Relaxed structures: Hg0.5Cd0.5S0.625Se0.3125Te0.0625/InAs0.25P0.75 on InP(110)

Each layer is strained to the substrate's lattice, and an alloy is one quasirandom cell.

Bulk Hg0.5Cd0.5S0.625Se0.3125Te0.0625, strained in its (110) plane (8 Cd, 8 Hg, 10 S, 5 Se and 1 Te atoms), relaxed in r2SCAN+rVV10:
32
Lattice="8.3226 0 0 0 11.77 0 0 0 8.6784" pbc="T T T"
Hg 8.295 0.201 1.072
S 6.268 4.441 1.112
S 2.029 4.465 1.113
Hg 8.295 6.019 1.072
Se 1.988 10.209 1.112
Se 6.322 10.173 1.111
Hg 4.165 11.687 1.14
Cd 4.16 5.848 1.153
Hg 2.005 3.057 3.249
Se 4.148 1.486 3.262
S 8.304 1.492 3.271
Hg 6.281 3.055 3.26
S 4.2 7.253 3.271
S 8.296 7.257 3.283
Hg 2.087 8.69 3.265
Cd 6.26 8.75 3.322
Cd 4.215 11.606 5.293
Hg 8.272 0.143 5.443
S 2.04 4.445 5.401
S 6.276 4.439 5.418
Cd 4.158 5.827 5.372
Cd 8.32 5.919 5.417
Se 2.01 10.215 5.423
S 6.307 10.209 5.394
Te 4.216 1.461 7.541
Cd 6.281 8.834 7.524
S 0 1.536 7.586
Hg 2.038 3.129 7.61
Cd 6.388 3.169 7.61
Se 4.176 7.253 7.593
S 8.298 7.288 7.552
Cd 2.033 8.76 7.609

A superlattice of the two layers (8 As, 16 Cd, 16 Hg, 32 In, 24 P, 20 S, 10 Se and 2 Te atoms), relaxed in r2SCAN:
128
Lattice="8.3226 0 0 0 11.77 0 0 0 34.2404" pbc="T T T"
Hg 4.158 0.109 0.767
Hg 8.296 5.981 0.849
Hg 8.31 0.2 0.966
S 6.258 4.335 1.116
S 2.056 4.351 1.117
Cd 4.167 5.825 1.053
Se 2.066 10.221 1.181
Se 6.25 10.207 1.159
Se 4.158 1.338 3.168
S 8.29 7.095 3.203
Hg 2.072 8.511 3.243
S 8.309 1.352 3.29
Hg 2.021 2.883 3.288
Hg 6.28 2.888 3.292
S 4.214 7.13 3.251
Cd 6.28 8.62 3.29
Cd 4.218 11.469 5.208
S 2.042 4.342 5.387
S 6.282 4.332 5.403
Cd 4.162 5.713 5.355
Cd 8.322 5.819 5.383
Se 2.012 10.083 5.381
S 6.311 10.078 5.371
Hg 8.271 0.006 5.463
Te 4.219 1.318 7.481
S 8.304 7.171 7.536
Cd 6.288 8.719 7.511
S 0.009 1.42 7.585
Hg 2.059 3.006 7.59
Cd 6.384 3.036 7.582
Se 4.182 7.141 7.577
Cd 2.039 8.645 7.576
Hg 8.281 0.075 9.747
Hg 8.282 5.889 9.734
S 6.261 4.314 9.762
S 2.034 4.353 9.763
Cd 4.164 5.733 9.812
Se 1.994 10.103 9.754
Se 6.311 10.055 9.784
Hg 4.165 11.595 9.801
Se 4.151 1.381 11.935
S 8.312 1.398 11.927
Hg 2.012 2.966 11.91
Hg 6.285 2.95 11.927
S 4.206 7.125 11.941
Hg 2.089 8.548 11.874
S 8.301 7.121 11.962
Cd 6.27 8.613 11.99
Cd 4.219 11.467 13.948
Cd 4.155 5.682 14.037
Se 2.009 10.089 14.032
Hg 8.271 0.006 14.062
S 2.026 4.333 14.074
S 6.292 4.334 14.086
Cd 0 5.837 14.147
S 6.312 10.086 14.055
Te 4.188 1.395 16.163
S 8.306 1.403 16.23
Se 4.204 7.262 16.189
Cd 6.39 3.097 16.309
S 8.27 7.267 16.285
Cd 2.027 8.759 16.3
Cd 6.286 8.923 16.322
Hg 1.991 3.11 16.371
In 8.286 0.042 18.384
P 6.252 4.495 18.404
As 2.069 10.306 18.372
P 6.253 10.32 18.426
As 2.054 4.557 18.46
In 4.225 5.97 18.481
In 8.24 6.015 18.503
In 4.197 11.767 18.574
As 8.301 1.569 20.51
In 6.21 3.114 20.529
P 4.182 7.455 20.549
In 2.068 8.877 20.533
P 4.183 1.582 20.565
In 2.113 3.049 20.59
P 8.294 7.455 20.585
In 6.247 8.956 20.566
In 4.207 0.15 22.671
In 8.274 0.101 22.678
P 2.088 4.521 22.67
P 6.231 4.514 22.66
In 4.169 5.996 22.652
In 8.311 5.97 22.66
As 2.093 10.39 22.662
P 6.226 10.389 22.675
P 8.3 1.589 24.746
In 2.08 3.029 24.737
P 8.296 7.443 24.747
P 4.18 1.593 24.763
In 6.239 3.083 24.769
P 4.183 7.437 24.755
In 2.085 8.857 24.768
In 6.233 8.94 24.766
In 8.28 0.114 26.822
In 4.203 0.145 26.855
As 2.08 4.522 26.889
P 6.238 4.524 26.877
In 4.204 6.032 26.874
In 8.275 6.03 26.863
As 2.088 10.387 26.88
P 6.233 10.385 26.874
P 4.188 1.585 28.957
As 8.301 1.565 29.001
In 6.209 3.116 29.001
P 4.186 7.454 28.993
P 8.295 7.461 28.969
In 2.08 8.877 29.01
In 6.239 8.967 29.006
In 2.119 3.048 29.051
In 4.206 0.147 31.048
In 8.319 5.982 31.041
P 2.089 4.539 31.12
P 6.232 4.54 31.114
In 4.163 6.02 31.105
As 2.098 10.383 31.15
P 6.223 10.38 31.139
In 8.278 0.09 31.159
P 4.165 1.634 33.104
P 8.319 7.432 33.123
P 8.319 1.609 33.199
In 2.072 3.054 33.194
In 6.25 3.054 33.19
In 2.118 8.804 33.23
In 6.207 8.83 33.169
P 4.171 7.346 33.261
